Relaxed crystal structures

GaHfTa2N2 (P63/mmc), relaxed in r2SCAN:
{"group": "P6_3/mmc", "cell": {"a": 3.078, "c": 19.165}, "sites": [["Ga", "2b", 0, 0, 0.25], ["Hf", "2a", 0, 0, 0], ["Ta", "4f", "1/3", "2/3", 0.1363], ["N", "4f", "1/3", "2/3", 0.5682]]}

Hf4N5 (I4/m), relaxed in PBE:
{"group": "I4/m", "cell": {"a": 7.182, "c": 4.439}, "sites": [["Hf", "8h", 0.3972, 0.2103, 0], ["N", "8h", 0.1085, 0.3164, 0], ["N", "2b", 0, 0, 0.5]]}

Hf2TaN4 (I4/mmm), relaxed in r2SCAN:
{"group": "I4/mmm", "cell": {"a": 4.364, "c": 8.921}, "sites": [["Ta", "2b", 0, 0, 0.5], ["Hf", "4d", 0, 0.5, 0.25], ["N", "4c", 0, 0.5, 0], ["N", "4e", 0, 0, 0.2672]]}

Hf4N5 (C2/m), relaxed in PBE:
{"group": "C2/m", "cell": {"a": 10.684, "b": 3.197, "c": 8.041, "beta": 122.09}, "sites": [["Hf", "4i", 0.2298, 0, 0.8166], ["Hf", "4i", 0.4144, 0, 0.6163], ["N", "4i", 0.1971, 0, 0.3098], ["N", "4i", 0.3785, 0, 0.1211], ["N", "2c", 0, 0, 0.5]]}

Hf2TaN4 (Cmmm), relaxed in PBE:
{"group": "Cmmm", "cell": {"a": 8.789, "b": 6.462, "c": 3.151}, "sites": [["Ta", "2b", 0.5, 0, 0], ["Hf", "4f", 0.25, 0.25, 0.5], ["N", "4g", 0.257, 0, 0], ["N", "4j", 0, 0.2833, 0.5]]}

HfTa3N6 (C2/m), relaxed in PBE:
{"group": "C2/m", "cell": {"a": 5.483, "b": 9.289, "c": 5.26, "beta": 110.03}, "sites": [["Ta", "4g", 0, 0.1742, 0], ["Hf", "2b", 0, 0.5, 0], ["Ta", "2c", 0, 0, 0.5], ["N", "4i", 0.213, 0, 0.2367], ["N", "8j", 0.2606, 0.3389, 0.2324]]}

Hf2TaN4 (C2/m), relaxed in r2SCAN:
{"group": "C2/m", "cell": {"a": 10.228, "b": 3.152, "c": 5.602, "beta": 106.07}, "sites": [["Hf", "4i", 0.28, 0, 0.7739], ["Ta", "2d", 0.5, 0, 0.5], ["N", "4i", 0.1197, 0, 0.3886], ["N", "4i", 0.3552, 0, 0.1623]]}
